Relaxed point defects in Na2In2SiSe6 (Cc)

Each is one defect in a periodic cell, named by the atoms that it adds and removes. Nearby atoms may have rearranged, and its site needn't be the most stable one. Unless it was free, the lattice is the bulk crystal's, which may come from another functional.

Na in place of one Se atom (In12Na13Se35Si6, charge -1), relaxed in r2SCAN+rVV10:
66
Lattice="12.6355 0 0.0711 -4.1185 0 12.0559 6.3178 -12.0831 0.0355" pbc="T T T"
Na 6.14 -11.488 0.121
In 10.491 -3.573 0.088
In 10.562 -11.507 0.223
Se 8.606 -9.898 0.844
Se 14.756 -6.164 0.786
Se 8.541 -1.964 0.763
Se 4.611 -1.651 1.448
Se 10.666 -5.748 1.494
Se 4.666 -9.619 1.607
Na 2.098 -2.902 1.659
Na 14.576 -10.388 2.005
Na 7.944 -6.588 1.982
Si 2.47 -6.284 2.975
Si 8.77 -2.191 3.008
Si 8.847 -10.114 3.103
Se 4.677 -5.782 3.242
Se 11.105 -10.214 3.501
Se 10.983 -2.208 3.499
Se 7.717 -12.047 3.619
In 11.557 -4.782 3.721
Se 7.585 -4 3.662
In 5.327 -0.666 3.739
Se 14.196 -8.164 3.911
Se 1.475 -4.444 3.968
In 5.125 -8.346 4.098
Se 7.952 -0.345 4.081
Na 4.842 -11.496 4.15
Se 8.144 -8.311 4.227
Se 4.297 -1.846 5.784
Na 10.649 -8.653 5.939
Na 3.869 -4.688 5.855
Se 10.73 -5.736 5.96
In 8.511 -4.439 6.063
In 2.149 -0.412 6.079
In 2.779 -9.286 6.181
Se 6.426 -5.867 6.746
Se -0.077 -1.664 6.727
Se 12.759 -10.389 6.929
Na 6.425 -8.824 7.076
Se 2.547 -6.745 7.318
Se 8.817 -10.339 7.513
Se 8.717 -2.306 7.516
Na 3.657 -11.877 7.694
Na 6.073 -1.31 7.936
Na 12.649 -5.738 8.122
Si 6.622 -5.836 9.018
Si 0.291 -1.708 8.975
Si 12.914 -9.997 9.108
Se 2.523 -1.869 9.411
Se 8.836 -5.923 9.541
In 3.232 -7.479 9.638
Se 2.458 -10.018 9.749
Se 11.76 -8.131 9.721
Se 5.438 -4.05 9.734
In 9.481 -3.395 9.722
Se 5.576 -11.962 9.827
In 9.507 -11.404 9.762
Se 5.851 -7.824 9.854
Se -0.542 -3.612 9.956
Se 12.059 -11.766 10.303
Se 2.246 -6.262 11.68
Se 8.66 -10.252 11.893
Na 2.029 -3.422 11.852
Se 8.603 -2.27 11.869
Na 8.166 -7.46 11.952
In 0.069 -7.661 12.075

Na in place of one Se atom (In12Na13Se35Si6, charge +2, atomic moments summing to 0.5 μB), relaxed in r2SCAN+rVV10:
66
Lattice="12.6355 0 0.0711 -4.1185 0 12.0559 6.3178 -12.0831 0.0355" pbc="T T T"
Na 12.52 -7.343 0.088
In 10.561 -3.656 0.136
In 10.634 -11.733 0.366
Na 7.489 -8.905 0.391
Se 14.951 -5.876 0.802
Se 8.651 -1.996 0.846
Se 4.682 -9.656 1.182
Se 10.69 -5.797 1.581
Se 4.716 -1.821 1.634
Na 14.739 -10.787 1.657
Na 2.063 -2.711 2.031
Na 7.915 -5.86 2.157
Si 8.978 -10.594 2.943
Si 2.544 -6.314 2.944
Si 8.868 -2.141 3.108
Se 8.024 -8.552 3.279
Se 4.779 -6.225 3.446
In 5.355 -8.786 3.528
Se 14.108 -8.247 3.494
Se 11.11 -10.327 3.555
Se 1.319 -0.16 3.591
In 11.623 -4.756 3.75
Se 11.059 -2.196 3.668
Se 7.464 -3.739 3.933
In 5.527 -0.81 3.879
Se 8.066 -0.202 4.028
Se 1.595 -4.583 4.117
Se 4.55 -9.876 5.689
Se 10.661 -5.845 5.867
Na 4.26 -4.635 5.852
Na 10.55 -8.669 5.985
In 14.913 -8.613 5.963
Se 4.403 -1.789 5.963
Na 10.281 -0.58 6.015
In 2.17 -0.495 6.134
In 8.507 -4.481 6.252
Se 12.993 -10.176 6.807
Se 6.554 -6.117 6.841
Se 0.068 -1.858 6.912
Se 2.511 -6.405 7.25
Se 8.677 -10.296 7.402
Se 8.817 -2.352 7.686
Na 12.613 -5.224 7.826
Na 5.995 -9.776 8.138
Na 6.137 -1.593 8.202
Si 13.033 -9.762 9.039
Si 6.705 -5.873 9.089
Si 0.335 -1.722 9.176
Se 11.896 -7.869 9.522
In 3.267 -7.297 9.497
Se 2.566 -1.701 9.608
In 9.376 -11.212 9.707
Se 2.587 -9.884 9.661
Se 8.902 -5.968 9.65
Se 5.5 -4.069 9.774
In 9.604 -3.452 9.876
Se 5.396 -12.074 10.046
Se 11.974 -11.525 10.061
Se 5.79 -7.735 10.094
Se -0.418 -3.655 10.129
Se 2.385 -6.25 11.713
Na 14.174 -11.891 11.822
Se 8.512 -10.176 11.914
In 0.073 -7.442 11.901
Na 2.141 -3.399 11.879
Se 8.704 -2.416 12.046

Na in place of one In atom (In11Na13Se36Si6, charge -2), relaxed in r2SCAN+rVV10:
66
Lattice="12.6355 0 0.0711 -4.1185 0 12.0559 6.3178 -12.0831 0.0355" pbc="T T T"
In 4.225 -7.547 0.045
In 10.577 -3.495 0.075
Se 8.463 -9.931 0.827
Se 14.916 -5.95 0.811
Se 8.656 -1.893 0.818
Se 10.912 -5.662 1.46
Se 17.087 -9.684 1.564
Se 4.475 -2.002 1.592
Na 8.393 -7.014 1.659
Na 14.401 -10.597 1.959
Na 1.794 -2.374 2.068
Si 8.743 -10.237 2.995
Si 2.456 -6.261 2.976
Si 8.792 -2.22 3.066
Se 4.654 -6.179 3.541
Se 10.946 -10.292 3.586
Se 7.689 -4.128 3.597
In 5.28 -0.786 3.602
In 5.361 -8.705 3.716
Se 13.894 -8.081 3.698
Se 10.983 -2.15 3.684
Se 7.524 -12.028 3.751
In 11.592 -4.696 3.756
Se 1.562 -4.446 4.046
Se 7.928 -8.386 4.146
Se 7.871 -0.419 4.106
Se 4.409 -9.875 5.805
Se 10.691 -5.875 5.859
Na 4.071 -4.535 5.881
Se 4.486 -1.745 5.89
Na 10.427 -8.736 5.958
In 14.832 -8.565 6.108
In 8.471 -4.532 6.064
In 2.242 -0.506 6.072
Na 10.771 -0.655 6.305
Se 0.485 -2.358 6.722
Se 6.466 -6.029 6.813
Se 12.862 -10.116 6.861
Se 2.539 -6.398 7.432
Se 8.789 -2.359 7.439
Se 8.754 -10.419 7.519
Na 12.559 -5.469 7.958
Na 6.175 -1.49 8.11
Na 6.085 -9.693 8.157
Si 0.357 -1.811 8.935
Si 13.042 -9.82 9.102
Si 6.689 -5.767 9.054
Se -1.073 -0.144 9.278
Se 2.609 -9.885 9.599
Se 8.893 -5.797 9.585
Se 11.902 -7.957 9.703
In 3.243 -7.35 9.727
Se 5.488 -3.958 9.725
In 9.636 -3.248 9.714
Se 2.53 -1.74 9.651
In 9.498 -11.266 9.868
Se -0.45 -3.674 10.041
Se 5.838 -7.607 10.125
Se 12.142 -11.622 10.17
Se 2.308 -6.192 11.822
Se 8.656 -2.159 11.841
Se 8.56 -10.155 11.878
Na 6.315 -11.818 12.019
Na 2.033 -11.389 12.044
Na 8.456 -7.411 11.952
Na 2.108 -3.337 12.023

Na in place of one In atom (In11Na13Se36Si6, charge -1, atomic moments summing to 0.6 μB), relaxed in r2SCAN+rVV10:
66
Lattice="12.6355 0 0.0711 -4.1185 0 12.0559 6.3178 -12.0831 0.0355" pbc="T T T"
In 4.255 -7.516 0.036
In 10.568 -3.503 0.069
Se 14.93 -5.946 0.806
Se 8.669 -1.875 0.812
Se 8.627 -9.96 0.869
Se 4.615 -9.666 1.458
Se 10.916 -5.662 1.463
Se 4.47 -2.102 1.638
Na 8.396 -6.946 1.711
Na 14.546 -10.607 1.881
Na 1.774 -2.414 2.087
Si 2.459 -6.255 2.972
Si 8.67 -10.246 3.103
Si 8.789 -2.197 3.061
Se 10.917 -10.287 3.499
Se 4.658 -6.14 3.538
Se 7.657 -4.088 3.593
In 5.311 -0.824 3.585
In 5.311 -8.656 3.748
Se 13.938 -8.116 3.653
Se 10.973 -2.135 3.694
Se 7.477 -12.039 3.795
In 11.575 -4.683 3.758
Se 1.544 -4.468 4.064
Se 7.872 -0.366 4.069
Se 7.898 -8.368 4.165
Se 4.381 -9.879 5.796
Se 10.672 -5.862 5.857
Na 4.068 -4.492 5.901
Se 4.501 -1.686 5.898
Na 10.446 -8.702 5.962
In 14.818 -8.547 6.093
In 8.453 -4.518 6.052
In 2.238 -0.5 6.129
Na 10.755 -0.658 6.304
Se 0.489 -2.358 6.722
Se 6.449 -6.022 6.803
Se 12.877 -10.135 6.863
Se 2.506 -6.382 7.414
Se 8.781 -2.36 7.446
Se 8.767 -10.387 7.528
Na 12.52 -5.465 7.979
Na 6.095 -9.655 8.09
Na 6.183 -1.475 8.141
Si 0.331 -1.799 8.928
Si 6.684 -5.778 9.045
Si 13.013 -9.811 9.114
Se -1.081 -0.109 9.235
Se 2.59 -9.87 9.617
Se 8.889 -5.831 9.572
Se 11.878 -7.95 9.713
In 3.257 -7.326 9.689
Se 5.484 -3.969 9.72
In 9.621 -3.29 9.704
Se 2.492 -1.705 9.686
In 9.461 -11.24 9.89
Se 5.837 -7.627 10.105
Se -0.461 -3.648 10.059
Se 12.102 -11.597 10.202
Se 2.35 -6.199 11.811
Se 8.671 -2.208 11.849
Na 6.358 -12.062 11.923
Se 8.458 -10.189 11.935
Na 2.059 -11.482 11.971
Na 8.47 -7.413 11.968
Na 2.153 -3.369 12.039

Si in place of one Se atom (In12Na12Se35Si7, charge -2), loosely relaxed in r2SCAN+rVV10:
66
Lattice="12.6355 0 0.0711 -4.1185 0 12.0559 6.3178 -12.0831 0.0355" pbc="T T T"
In 10.718 -11.47 0.101
In 10.564 -3.527 0.125
In 4.217 -7.639 0.155
Se 8.636 -9.947 0.703
Se 8.566 -2 0.803
Se 14.888 -6.028 0.919
Se 4.676 -1.691 1.324
Se 17.038 -9.769 1.642
Se 10.926 -5.668 1.555
Na 2.16 -2.894 1.638
Na 8.342 -6.712 2.058
Na 14.353 -10.467 2.228
Si 8.791 -10.369 2.941
Si 8.755 -2.273 3.043
Si 2.426 -6.257 3.111
Se 1.442 -0.313 3.243
Se 11.078 -10.366 3.368
Se 10.958 -2.106 3.581
Se 4.593 -6.278 3.687
Se 7.618 -4.147 3.653
In 5.253 -0.803 3.669
In 5.483 -8.845 3.791
In 11.652 -4.61 3.807
Se 13.764 -8 3.873
Se 1.605 -4.343 4.075
Se 7.841 -0.498 4.141
Si 8.011 -8.632 4.256
Na 10.86 -8.51 5.552
In 2.023 -0.3 5.791
Se 4.295 -9.93 5.875
Se 4.253 -1.699 5.855
Se 10.76 -5.702 5.961
Na 4.073 -4.572 6.006
Na 10.273 -0.635 6.042
In 8.442 -4.556 6.108
In 14.788 -8.591 6.249
Se 8.396 -9.787 6.321
Se 0.149 -1.878 6.74
Se 6.488 -6.105 6.867
Se 12.795 -10.148 6.951
Se 8.607 -2.376 7.518
Se 2.507 -6.406 7.56
Na 6.14 -9.631 8.043
Na 5.943 -1.482 8.141
Na 12.501 -5.632 8.2
Si 0.483 -1.724 8.989
Si 6.708 -5.845 9.111
Si 13.02 -9.93 9.215
In 9.477 -11.046 9.293
Se 2.64 -1.855 9.501
Se 2.617 -9.94 9.614
Se 5.62 -11.998 9.73
Se 8.913 -5.877 9.658
In 9.534 -3.319 9.731
Se 11.887 -8.041 9.831
In 3.243 -7.421 9.827
Se 5.491 -4.052 9.778
Se -0.508 -3.561 10
Se 5.859 -7.692 10.159
Se 12.164 -11.701 10.281
Na 2.12 -3.466 11.791
Se 8.806 -10.262 11.889
Se 8.656 -2.215 11.884
Se 2.335 -6.31 11.972
Na 2.012 -11.435 12.068
Na 8.369 -7.508 12.069

Si in place of one Se atom (In12Na12Se35Si7, charge -1, atomic moments summing to 0.6 μB), loosely relaxed in r2SCAN+rVV10:
66
Lattice="12.6355 0 0.0711 -4.1185 0 12.0559 6.3178 -12.0831 0.0355" pbc="T T T"
In 10.614 -11.487 0.119
Na 6.169 -11.437 0.089
In 10.567 -3.534 0.121
In 4.235 -7.63 0.167
Se 8.613 -9.888 0.756
Se 8.578 -1.988 0.792
Se 14.904 -6.021 0.913
Se 4.67 -1.697 1.296
Se 10.892 -5.667 1.568
Na 2.153 -2.923 1.62
Se 17.066 -9.761 1.653
Na 8.297 -6.696 2.118
Na 14.389 -10.476 2.208
Si 8.804 -10.389 2.979
Si 8.762 -2.273 3.035
Si 2.448 -6.267 3.102
Se 1.436 -0.332 3.198
Se 11.102 -10.393 3.328
Se 10.967 -2.112 3.561
Se 4.618 -6.296 3.679
Se 7.603 -4.133 3.652
In 5.27 -0.828 3.654
In 5.493 -8.862 3.832
Se 13.766 -8.005 3.841
In 11.668 -4.614 3.808
Se 1.625 -4.354 4.067
Se 7.846 -0.492 4.125
Si 8.033 -8.702 4.374
Na 10.87 -8.515 5.517
In 1.995 -0.407 5.73
Se 4.26 -1.722 5.838
Se 4.271 -9.94 5.885
Se 10.769 -5.715 5.953
Na 4.074 -4.595 5.988
Na 10.268 -0.632 6
In 8.452 -4.573 6.096
In 14.783 -8.565 6.216
Se 8.449 -9.942 6.418
Se 0.111 -1.924 6.732
Se 12.802 -10.141 6.935
Se 6.487 -6.115 6.861
Se 8.649 -2.388 7.496
Se 2.491 -6.407 7.567
Na 6.117 -9.524 7.992
Na 6.007 -1.515 8.086
Na 12.479 -5.63 8.215
Si 0.414 -1.669 8.965
Si 6.7 -5.832 9.102
Si 13.016 -9.89 9.184
Se 2.623 -1.714 9.431
In 9.568 -11.151 9.611
Se 8.912 -5.873 9.646
Se 5.598 -11.925 9.699
Se 2.585 -9.944 9.656
In 9.537 -3.322 9.722
Se 11.85 -8.054 9.849
In 3.244 -7.419 9.828
Se 5.491 -4.031 9.764
Se -0.482 -3.518 10.017
Se 12.151 -11.707 10.233
Se 5.858 -7.674 10.166
Na 2.161 -3.437 11.759
Se 8.709 -10.204 11.903
Se 8.653 -2.208 11.864
Se 2.337 -6.293 11.964
Na 8.362 -7.418 12.062

Si in place of one Na atom (In12Na11Se36Si7, charge +3), loosely relaxed in r2SCAN+rVV10:
66
Lattice="12.6355 0 0.0711 -4.1185 0 12.0559 6.3178 -12.0831 0.0355" pbc="T T T"
Si 6.716 -9.15 0.127
Se 8.413 -2.317 0.776
Se 8.791 -9.68 0.898
Se 14.791 -5.885 0.874
Na 15.016 -11.501 1.13
Se 4.858 -9.656 1.374
Se 10.861 -5.754 1.461
Se 4.255 -1.647 1.52
Na 1.495 -2.319 2.023
Na 8.241 -6.149 2.321
Si 8.7 -2.247 3.036
Si 2.418 -6.253 3.055
Si 8.726 -10.138 3.228
Se 4.675 -6.115 3.419
Se 10.961 -10.133 3.498
Se 10.921 -2.191 3.531
Se 14.069 -8.232 3.6
In 5.335 -0.603 3.647
Se 7.459 -11.916 3.712
In 11.573 -4.733 3.715
Se 7.933 -0.221 3.796
In 5.422 -8.539 3.921
Se 7.412 -3.904 3.878
Se 1.533 -4.445 4.122
Se 7.974 -8.261 4.246
Se 4.408 -9.935 5.768
Se 10.643 -5.933 5.782
Se 4.439 -1.725 5.782
Na 4.226 -4.574 5.908
Na 10.278 -0.688 5.93
In 2.207 -0.474 6.04
Na 10.872 -8.785 6.093
In 14.833 -8.618 6.068
In 8.492 -4.559 6.187
Se 0.176 -1.987 6.74
Se 6.52 -6.178 6.82
Se 13.203 -10.416 7.094
Se 8.923 -10.375 7.432
Se 2.439 -6.417 7.376
Na 12.578 -4.999 7.602
Se 8.738 -2.406 7.56
Na 6.314 -9.551 7.823
Na 6.057 -1.669 8.201
Si 0.355 -1.794 8.995
Si 6.733 -5.911 9.053
Si 12.948 -9.947 9.284
In 3.494 -7.311 9.468
Se 5.459 -12.042 9.621
Se 11.864 -8.006 9.621
Se 8.919 -5.916 9.63
Se 2.537 -1.855 9.612
In 9.469 -11.389 9.709
Se 5.369 -4.229 9.726
In 9.507 -3.348 9.839
Se 2.566 -9.968 10.019
Se -0.501 -3.663 10.022
Se 5.924 -7.843 10.05
Se 12.035 -11.728 10.329
Se 8.455 -2.036 11.758
Se 8.59 -10.33 11.904
Se 2.455 -6.828 11.929
In 6.461 -11.767 11.99
Na 8.359 -7.506 12.035
Na 1.74 -3.405 12.029
In 12.427 -7.491 12.086
In 6.458 -3.614 12.08

Si in place of one Na atom (In12Na11Se36Si7, charge +2, atomic moments summing to 0.6 μB), loosely relaxed in r2SCAN+rVV10:
66
Lattice="12.6355 0 0.0711 -4.1185 0 12.0559 6.3178 -12.0831 0.0355" pbc="T T T"
Si 6.687 -9.234 0.183
Se 8.397 -2.307 0.783
Se 8.857 -9.613 0.893
Se 14.719 -5.716 0.876
Na 15.056 -11.449 1.108
Se 5.143 -10.144 1.546
Se 10.749 -5.747 1.536
Se 4.311 -1.59 1.487
Na 1.577 -2.398 1.963
Na 8.079 -6.156 2.259
Si 2.393 -6.208 3.002
Si 8.696 -2.24 3.042
Si 8.772 -10.125 3.211
Se 4.665 -6.21 3.357
Se 10.914 -2.182 3.545
Se 10.997 -10.108 3.557
Se 13.988 -8.15 3.619
Se 7.553 -11.951 3.685
In 11.585 -4.722 3.746
In 5.345 -0.578 3.653
In 5.43 -8.662 3.791
Se 7.945 -0.203 3.783
Se 7.418 -3.9 3.899
Se 7.966 -8.27 4.235
Se 1.55 -4.412 4.155
Se 4.418 -9.93 5.741
Se 10.682 -5.901 5.841
Na 4.263 -4.629 5.818
Se 4.461 -1.755 5.772
Na 10.237 -0.653 5.943
In 14.87 -8.572 6.047
In 2.242 -0.469 6.019
Na 10.944 -8.765 6.189
In 8.51 -4.561 6.201
Se 0.177 -1.93 6.743
Se 6.536 -6.176 6.828
Se 13.308 -10.446 7.057
Se 8.932 -10.367 7.408
Se 2.53 -6.424 7.426
Na 0.074 -4.94 7.493
Se 8.705 -2.397 7.572
Na 6.341 -9.444 7.739
Na 6.015 -1.691 8.228
Si 0.355 -1.734 8.999
Si 6.712 -5.914 9.068
Si 12.952 -9.902 9.218
Se 11.881 -7.958 9.418
Se 5.488 -11.966 9.619
In 3.436 -7.358 9.594
Se 2.536 -1.816 9.626
In 9.477 -11.343 9.699
Se 8.898 -5.915 9.652
Se 5.346 -4.237 9.755
In 9.488 -3.347 9.844
Se 2.551 -10.006 10.043
Se -0.513 -3.615 9.991
Se 5.922 -7.851 10.052
Se 12.035 -11.684 10.285
Se 8.427 -2.047 11.773
Se 8.632 -10.252 11.894
In 6.48 -11.667 11.996
Se 2.272 -6.951 11.974
Na 1.711 -3.456 12.016
In 12.019 -7.808 12.113
Na 8.305 -7.418 12.118
In 6.436 -3.633 12.107

In in place of one Se atom (In13Na12Se35Si6, charge +1), loosely relaxed in r2SCAN+rVV10:
66
Lattice="12.6355 0 0.0711 -4.1185 0 12.0559 6.3178 -12.0831 0.0355" pbc="T T T"
In 4.419 -7.65 0.099
In 10.557 -3.793 0.099
In 7.934 -9.607 0.57
Se 15.11 -6.041 0.81
Se 8.592 -2.136 0.766
Na 11.059 -0.43 0.827
Se 4.456 -1.412 1.095
Se 4.843 -9.785 1.539
Se 10.802 -5.888 1.581
Na 14.584 -10.318 1.803
Na 2.002 -2.277 2.127
Na 8.164 -6.255 2.578
Si 2.481 -6.269 2.996
Si 8.702 -2.12 3.04
Si 8.482 -9.984 3.123
Se 10.787 -9.969 3.19
In 5.263 -0.424 3.315
Se 4.654 -6.198 3.626
Se 10.903 -2.092 3.63
Se 7.434 -11.935 3.694
Se 13.925 -8.104 3.705
In 11.606 -4.655 3.715
Se 7.438 -3.819 3.82
Se 7.86 -0.155 3.835
In 5.27 -8.718 3.894
Se 1.566 -4.427 3.986
Se 7.789 -8.319 4.536
Se 4.46 -1.742 5.411
Na 10.668 -8.708 5.839
Se 10.647 -5.792 5.817
Se 4.318 -9.957 5.9
Na 3.97 -4.519 5.992
In 2.265 -0.516 5.958
In 14.79 -8.591 6.149
In 8.489 -4.399 6.169
Na 10.741 -0.72 6.268
Se 0.493 -2.328 6.679
Se 6.464 -5.943 6.802
Se 12.954 -10.239 6.976
Se 9.065 -10.502 7.425
Na 6.547 -9.295 7.55
Se 2.473 -6.453 7.523
Se 8.75 -2.264 7.599
Na 6.001 -1.453 7.858
Na 12.437 -5.555 8.026
Si 0.512 -1.846 8.902
Si 6.763 -5.859 9.038
Si 13.103 -9.968 9.237
Se 5.664 -12.038 9.259
Se 8.987 -5.896 9.515
In 3.449 -7.601 9.578
Se 2.695 -1.925 9.551
In 9.557 -11.454 9.767
Se 2.675 -10.116 9.818
Se 12.007 -8.08 9.833
Se 5.519 -4.115 9.752
In 9.588 -3.334 9.793
Se 6.018 -7.829 9.965
Se -0.44 -3.619 10.032
Se 12.162 -11.794 10.219
Se 8.595 -10.2 11.749
In 6.142 -11.239 11.801
Na 8.523 -7.369 11.964
Se 2.812 -6.846 12.048
Na 1.963 -3.46 11.974
Se 8.679 -2.463 12.037

In in place of one Se atom (In13Na12Se35Si6, charge +3), relaxed in r2SCAN+rVV10:
66
Lattice="12.6355 0 0.0711 -4.1185 0 12.0559 6.3178 -12.0831 0.0355" pbc="T T T"
In 4.169 -7.514 0.102
In 7.239 -9.456 0.566
Se 8.595 -2.116 0.753
Se 14.883 -5.964 0.888
Na 11.003 -0.417 1.035
Se 4.68 -1.931 1.436
Se 10.794 -5.782 1.532
Se 4.693 -9.669 1.576
Na 14.426 -10.279 1.813
Na 1.956 -2.515 1.942
Na 8.183 -6.056 2.498
Si 8.594 -10.164 2.8
Se 10.862 -10.155 2.909
Si 8.709 -2.141 3.033
Si 2.45 -6.23 3.076
Se 7.497 -12.029 3.457
In 5.353 -0.556 3.517
Se 4.668 -6.115 3.573
Se 10.909 -2.126 3.614
In 11.627 -4.671 3.711
Se 13.967 -8.105 3.8
Se 7.94 -0.13 3.842
In 5.363 -8.595 3.94
Se 7.368 -3.753 3.878
Se 7.963 -8.398 4.098
Se 1.566 -4.4 4.109
Na 10.906 -8.812 5.585
Se 10.595 -5.917 5.7
Se 4.416 -1.624 5.66
In 2.194 -0.341 5.869
Se 4.509 -9.821 5.991
Na 4.15 -4.502 6.004
Na 10.413 -0.554 5.986
In 14.928 -8.519 6.209
In 8.491 -4.485 6.16
Se 0.33 -2.002 6.674
Se 6.523 -6.101 6.787
Se 13.194 -10.275 7.073
Se 8.967 -10.248 7.258
Se 2.45 -6.34 7.535
Se 8.875 -2.345 7.541
Na 12.329 -5.606 7.914
Na 6.213 -1.52 7.947
Na 6.356 -9.723 8.185
Si 0.327 -1.792 8.91
Si 6.751 -5.845 9.018
Si 13.14 -9.934 9.313
In 9.757 -11.176 9.509
In 3.403 -7.372 9.639
Se 8.956 -5.903 9.582
Se 5.507 -4.055 9.669
Se -0.891 -0.05 9.713
Se 11.916 -8.098 9.811
In 9.606 -3.365 9.783
Se 2.469 -1.636 9.773
Se 2.731 -9.984 9.949
Se -0.408 -3.696 9.951
Se 5.92 -7.698 10.11
Se 12.199 -11.793 10.222
Se 8.617 -10.178 11.607
In 0.904 -0.24 11.633
Na 2.161 -3.756 11.911
Se 8.65 -2.284 11.901
Na 8.362 -7.367 12.016
Se 2.572 -6.715 12.08
In 6.483 -3.705 12.077

In in place of one Se atom (In13Na12Se35Si6, charge -1), relaxed in r2SCAN+rVV10:
66
Lattice="12.6355 0 0.0711 -4.1185 0 12.0559 6.3178 -12.0831 0.0355" pbc="T T T"
In 4.287 -7.578 0.103
Na 6.692 -11.307 0.333
In 9.32 -9.025 0.796
Se 14.88 -6.07 0.812
Se 8.575 -1.9 0.755
Se 4.543 -1.799 1.327
Se 10.755 -5.658 1.376
Se 4.622 -9.731 1.518
Na 14.586 -10.664 1.742
Na 1.908 -2.429 2.069
Na 8.105 -6.395 2.389
Si 8.359 -10.248 2.99
Si 2.378 -6.322 2.986
Si 8.697 -2.116 3.01
Se 10.711 -10.194 3.379
In 5.258 -0.602 3.465
Se 4.557 -6.192 3.609
In 11.529 -4.703 3.645
Se 10.891 -2.157 3.591
Se 13.866 -8.179 3.683
Se 7.45 -3.887 3.689
In 5.219 -8.717 3.83
Se 1.082 -0.09 3.807
Se 1.475 -4.49 4.006
Se 7.839 -0.24 3.988
Se 7.734 -8.482 4.413
Se 10.565 -5.886 5.716
Se 4.518 -1.785 5.661
Se 4.273 -9.925 5.888
Na 10.416 -8.787 5.889
Na 3.943 -4.541 5.984
In 14.724 -8.589 6.14
In 8.474 -4.383 6.065
Na 10.892 -0.697 6.107
In 2.258 -0.632 6.075
Se 0.476 -2.484 6.728
Se 6.466 -5.893 6.756
Se 12.828 -10.183 6.956
Se 8.846 -10.544 7.505
Se 2.372 -6.419 7.473
Se 8.922 -2.267 7.485
Na 6.264 -1.304 7.875
Na 6.21 -9.656 7.974
Na 12.313 -5.591 7.969
Si 0.467 -1.972 8.938
Si 6.731 -5.681 8.983
Si 13.047 -9.9 9.214
Se -0.814 -0.178 9.349
Se 2.667 -1.939 9.524
Se 8.929 -5.791 9.554
In 3.227 -7.38 9.706
Se 5.594 -3.856 9.66
In 9.568 -11.469 9.809
Se 2.624 -9.94 9.751
Se 11.885 -8.052 9.811
In 9.649 -3.247 9.776
Se 5.852 -7.58 9.927
Se -0.428 -3.754 10.087
Se 12.18 -11.734 10.241
Se 8.502 -10.36 11.808
Na 8.377 -7.494 11.892
Se 2.424 -6.314 11.923
Na 2.14 -3.469 11.919
Se 8.714 -2.115 11.899
In 6.034 -11.656 12.039
In 6.474 -3.418 12.109

In in place of one Se atom (In13Na12Se35Si6, charge +2, atomic moments summing to 0.6 μB), relaxed in r2SCAN+rVV10:
66
Lattice="12.6355 0 0.0711 -4.1185 0 12.0559 6.3178 -12.0831 0.0355" pbc="T T T"
In 7.71 -9.395 0.425
Se 14.891 -6.036 0.793
Se 8.618 -2.067 0.763
Na 11.043 -0.385 0.96
Se 4.889 -9.673 1.439
Se 10.74 -5.787 1.529
Se 4.681 -1.89 1.565
Na 1.936 -2.417 1.925
Na 14.643 -10.264 1.961
Na 8.07 -6.151 2.354
Si 8.632 -10.274 2.917
Si 2.464 -6.226 2.977
Si 8.751 -2.154 3.04
Se 10.914 -10.183 3.144
Se 4.677 -6.141 3.495
Se 10.959 -2.145 3.582
Se 1.193 -0.018 3.628
Se 13.915 -8.049 3.713
In 11.653 -4.696 3.688
In 5.381 -0.554 3.666
In 5.38 -8.637 3.824
Se 7.437 -3.814 3.836
Se 7.984 -0.189 3.935
Se 1.597 -4.374 3.997
Se 7.964 -8.409 4.105
Na 10.644 -8.747 5.702
Se 10.682 -5.868 5.754
Se 4.444 -1.7 5.775
Se 4.419 -9.812 5.871
Na 4.161 -4.565 5.917
Na 10.497 -0.578 5.966
In 2.218 -0.424 6.016
In 14.83 -8.514 6.126
In 8.525 -4.505 6.139
Se 6.54 -6.094 6.763
Se 0.313 -2.044 6.818
Se 12.981 -10.203 6.878
Se 8.859 -10.302 7.391
Se 2.407 -6.313 7.416
Se 8.918 -2.36 7.528
Na 12.334 -5.603 8.044
Na 6.272 -1.539 7.951
Na 6.183 -9.733 8.135
Si 6.732 -5.834 8.997
Si 0.298 -1.779 9.048
Si 13.104 -9.916 9.129
In 9.764 -11.16 9.62
In 3.306 -7.339 9.561
Se 8.93 -5.925 9.584
Se 5.506 -4.03 9.639
Se 2.663 -9.922 9.691
Se 11.84 -8.132 9.739
In 9.583 -3.396 9.785
Se 2.445 -1.621 9.888
Se -0.887 -0.011 9.867
Se 12.238 -11.782 10.131
Se 5.851 -7.673 10.058
Se -0.45 -3.676 10.087
Se 8.738 -10.199 11.795
In 0.932 -0.195 11.768
Se 2.474 -6.483 11.894
Se 8.622 -2.313 11.895
Na 8.292 -7.406 12.014
Na 2.115 -3.663 12.008
In 0.105 -7.556 12.056
In 6.447 -3.714 12.063
